Relaxed surfaces of BiGa3O6F2 (Cmmm)

Miller indices refer to the conventional cell with roughly a = 6.8 Å, b = 6.4 Å, c = 6.2 Å. A slab's termination, or an adsorbate's site, needn't be the most stable one. Unless it was free, the lattice is the bulk crystal's, which may come from another functional.

A (100) slab (4 Bi, 8 F, 12 Ga and 24 O atoms), relaxed in r2SCAN+rVV10:
48
Lattice="6.271 0 0 0 6.3967 0 0 0 27.1621" pbc="T T F"
O 0 0 7.231
F 3.136 0 7.363
Ga 1.459 0 8.345
Ga 4.812 0 8.345
O 1.685 1.942 8.483
O 4.586 1.942 8.483
O 1.685 4.455 8.483
O 4.586 4.455 8.483
Bi 0 3.198 8.735
Ga 3.136 3.198 8.721
O 0 0 9.752
F 3.136 0 9.83
F 3.136 3.198 10.639
O 0 3.198 10.751
Bi 0 0 11.821
Ga 3.136 0 11.791
O 1.695 1.303 11.907
O 4.576 1.303 11.907
O 1.695 5.094 11.907
O 4.576 5.094 11.907
Ga 1.498 3.198 12.039
Ga 4.773 3.198 12.039
O 0 3.198 13.239
F 3.136 3.198 13.2
O 0 0 13.923
F 3.136 0 13.962
Ga 1.498 0 15.123
Ga 4.773 0 15.123
O 1.695 1.895 15.255
O 4.576 1.895 15.255
Bi 0 3.198 15.341
O 1.695 4.501 15.255
O 4.576 4.501 15.255
Ga 3.136 3.198 15.371
O 0 0 16.411
F 3.136 0 16.523
F 3.136 3.198 17.332
O 0 3.198 17.41
Bi 0 0 18.427
Ga 3.136 0 18.441
O 1.685 1.257 18.679
O 4.586 1.257 18.679
O 1.685 5.14 18.679
O 4.586 5.14 18.679
Ga 1.459 3.198 18.817
Ga 4.812 3.198 18.817
F 3.136 3.198 19.8
O 0 3.198 19.931

A (010) slab (4 Bi, 8 F, 12 Ga and 24 O atoms), relaxed in r2SCAN+rVV10:
48
Lattice="6.271 0 0 0 6.7561 0 0 0 26.6413" pbc="T T F"
O 1.697 0 7.224
O 4.574 0 7.224
Bi 0 0 8.333
Ga 3.136 0 8.441
O 0 2.171 8.437
F 3.136 2.223 8.413
F 3.136 4.533 8.413
O 0 4.585 8.437
Ga 1.453 3.378 8.748
Ga 4.818 3.378 8.748
O 1.669 0 9.786
O 4.602 0 9.786
O 1.676 3.378 10.563
O 4.595 3.378 10.563
Ga 1.492 0 11.631
Ga 4.779 0 11.631
F 3.136 1.313 11.707
F 3.136 5.443 11.707
O 0 1.282 11.752
Ga 3.136 3.378 11.827
O 0 5.474 11.752
Bi 0 3.378 11.903
O 1.711 3.378 13.111
O 4.56 3.378 13.111
O 1.711 0 13.531
O 4.56 0 13.531
Bi 0 0 14.738
Ga 3.136 0 14.814
O 0 2.096 14.889
F 3.136 2.065 14.935
O 0 4.66 14.889
F 3.136 4.691 14.935
Ga 1.492 3.378 15.01
Ga 4.779 3.378 15.01
O 1.676 0 16.078
O 4.595 0 16.078
O 1.669 3.378 16.855
O 4.602 3.378 16.855
Ga 1.453 0 17.893
Ga 4.818 0 17.893
O 0 1.207 18.205
F 3.136 1.155 18.228
Ga 3.136 3.378 18.201
O 0 5.55 18.205
F 3.136 5.601 18.228
Bi 0 3.378 18.308
O 1.697 3.378 19.417
O 4.574 3.378 19.417

A (110) slab (3 Bi, 6 F, 9 Ga and 18 O atoms), relaxed in r2SCAN+rVV10 with the first 12 atoms held:
36
Lattice="4.652 0 0 0 6.271 0 0 0 27.8943" pbc="T T F"
O 2.862 0 11.89
F 2.877 3.136 11.875
Ga 1.945 1.494 12.758
Ga 1.945 4.777 12.758
O 1.028 0 13.626
F 1.013 3.136 13.641
O 3.255 1.693 14.141
O 3.255 4.578 14.141
Bi 4.144 0 15.08
Ga 4.144 3.136 15.08
O 0.381 1.693 16.019
O 0.381 4.578 16.019
O 2.819 0 7.179
F 2.64 3.136 7.262
Ga 2.298 1.434 8.192
Ga 2.298 4.837 8.192
O 1.146 0 8.966
F 1.087 3.136 8.988
O 3.47 1.691 9.593
O 3.47 4.58 9.593
Bi 4.414 0 10.508
Ga 4.407 3.136 10.468
O 0.638 1.7 11.407
O 0.638 4.571 11.407
O 2.614 0 16.487
F 2.627 3.136 16.494
Ga 1.704 1.488 17.351
Ga 1.704 4.783 17.351
O 0.766 0 18.18
F 0.715 3.136 18.245
O 2.92 1.675 18.763
O 2.92 4.596 18.763
Bi 3.994 0 19.649
Ga 3.948 3.136 19.631
O 4.606 1.668 20.662
O 4.606 4.603 20.662

A (310) slab (5 Bi, 10 F, 15 Ga and 30 O atoms), relaxed in r2SCAN+rVV10:
60
Lattice="6.271 0 0 0 10.1724 0 0 0 25.0812" pbc="T T F"
O 1.449 4.604 7.431
O 4.499 5.086 7.788
O 0.027 1.302 8.205
F 3.141 0.696 8.338
Ga 3.008 4.068 8.417
Bi 0.013 3.586 8.488
Ga 4.76 6.654 8.6
F 3.176 7.602 8.565
O 6.249 7.633 8.554
O 4.406 2.881 8.937
O 1.813 2.91 9.3
Ga 4.742 1.047 9.402
Ga 1.541 1.072 9.4
O 1.685 9.503 10.045
O 4.616 9.458 10.09
O 6.213 4.861 10.199
F 3.064 4.974 10.203
Ga 3.116 8.305 10.442
Bi 0.061 8.303 10.485
O 6.242 1.459 10.647
O 4.574 6.936 10.636
F 3.205 1.391 10.768
O 1.702 7.071 10.952
Ga 1.445 5.228 11.418
Ga 4.756 5.212 11.509
O 4.566 3.449 12.053
O 1.674 3.477 12.055
F 3.112 8.943 12.403
Bi 0 2.244 12.541
Ga 3.136 2.244 12.541
O 0.023 8.925 12.471
O 6.248 5.734 12.61
F 3.159 5.716 12.678
O 1.705 1.038 13.028
O 4.597 1.01 13.026
Ga 1.515 9.448 13.572
Ga 4.826 9.431 13.663
O 4.569 7.588 14.129
F 3.066 3.096 14.313
O 0.029 3.028 14.434
O 1.697 7.724 14.445
Ga 3.156 6.354 14.64
Bi 6.21 6.356 14.596
F 3.207 9.686 14.878
O 0.058 9.799 14.882
O 1.655 5.201 14.991
O 4.586 5.157 15.036
Ga 1.529 3.44 15.679
Ga 4.73 3.415 15.681
O 4.458 1.577 15.781
O 1.865 1.606 16.144
O 0.022 7.027 16.527
F 3.095 7.058 16.517
Ga 1.511 8.005 16.481
Bi 6.258 0.901 16.594
Ga 3.263 0.419 16.664
F 3.13 3.792 16.743
O 6.244 3.186 16.877
O 1.772 9.574 17.293
O 4.822 10.056 17.65

A (001) slab (4 Bi, 8 F, 12 Ga and 24 O atoms), relaxed in r2SCAN+rVV10:
48
Lattice="4.652 0 0 0.508 9.2901 0 0 0 27.0021" pbc="T T F"
F 3.706 3.55 6.8
F 1.454 5.74 6.8
Ga 0.254 4.645 7.473
O 3.702 1.061 8.68
O 1.458 8.229 8.68
O 1.196 3.672 8.769
O 3.965 5.618 8.769
Ga 2.492 2.342 9.104
Ga 2.668 6.948 9.104
Bi 0 0 10.205
O 1.475 1.505 10.45
O 3.348 3.284 10.51
Bi 0.254 4.645 10.536
O 1.812 6.006 10.51
O 3.685 7.785 10.45
Ga 2.436 2.278 11.936
Ga 2.724 7.012 11.936
O 3.757 0.919 11.983
O 1.403 8.371 11.983
O 1.127 3.685 12.165
O 4.033 5.605 12.165
Ga 0 0 13.382
F 1.53 1.435 13.496
F 3.376 3.21 13.506
F 1.784 6.08 13.506
F 3.63 7.855 13.496
Ga 0.254 4.645 13.62
O 3.779 0.96 14.837
O 1.381 8.33 14.837
O 1.149 3.726 15.019
O 4.011 5.564 15.019
Ga 2.47 2.367 15.066
Ga 2.69 6.923 15.066
Bi 0 0 16.467
O 1.558 1.361 16.493
O 3.602 7.929 16.493
O 3.431 3.14 16.552
O 1.729 6.15 16.552
Bi 0.254 4.645 16.797
Ga 2.414 2.303 17.898
Ga 2.746 6.987 17.898
O 3.71 0.973 18.233
O 1.45 8.317 18.233
O 1.204 3.584 18.322
O 3.956 5.706 18.322
Ga 0 0 19.529
F 1.2 1.095 20.202
F 3.96 8.195 20.202

A (100) slab (6 Bi, 12 F, 18 Ga and 36 O atoms), relaxed in r2SCAN+rVV10 with the first 24 atoms held:
72
Lattice="6.271 0 0 0 6.3967 0 0 0 33.9182" pbc="T T F"
O 0 0 14.007
F 3.136 0 13.986
Ga 1.494 0 15.27
Ga 4.777 0 15.27
O 1.693 1.905 15.27
O 4.578 1.905 15.27
Bi 0 3.198 15.27
Ga 3.136 3.198 15.27
O 1.693 4.491 15.27
O 4.578 4.491 15.27
O 0 0 16.533
F 3.136 0 16.554
O 0 3.198 17.385
F 3.136 3.198 17.364
Bi 0 0 18.648
Ga 3.136 0 18.648
O 1.693 1.293 18.648
O 4.578 1.293 18.648
Ga 1.494 3.198 18.648
Ga 4.777 3.198 18.648
O 1.693 5.104 18.648
O 4.578 5.104 18.648
O 0 3.198 19.911
F 3.136 3.198 19.932
O 0 0 7.295
F 3.136 0 7.414
Ga 1.463 0 8.413
Ga 4.808 0 8.413
O 1.689 1.943 8.505
O 4.582 1.943 8.505
O 1.689 4.454 8.505
O 4.582 4.454 8.505
Bi 0 3.198 8.724
Ga 3.136 3.198 8.725
O 0 0 9.816
F 3.136 0 9.878
O 0 3.198 10.738
F 3.136 3.198 10.654
Bi 0 0 11.899
Ga 3.136 0 11.872
O 1.695 1.307 11.934
O 4.576 1.307 11.934
O 1.695 5.09 11.934
O 4.576 5.09 11.934
Ga 1.499 3.198 12.005
Ga 4.772 3.198 12.005
O 0 3.198 13.204
F 3.136 3.198 13.213
O 0 0 20.714
F 3.136 0 20.706
Ga 1.499 0 21.913
Ga 4.772 0 21.913
O 1.695 1.891 21.984
O 4.576 1.891 21.984
Bi 0 3.198 22.019
Ga 3.136 3.198 22.046
O 1.695 4.506 21.984
O 4.576 4.506 21.984
O 0 0 23.18
F 3.136 0 23.264
F 3.136 3.198 24.04
O 0 3.198 24.102
Bi 0 0 25.194
Ga 3.136 0 25.193
O 1.689 1.256 25.413
O 4.582 1.256 25.413
O 1.689 5.141 25.413
O 4.582 5.141 25.413
Ga 1.463 3.198 25.505
Ga 4.808 3.198 25.505
F 3.136 3.198 26.504
O 0 3.198 26.623
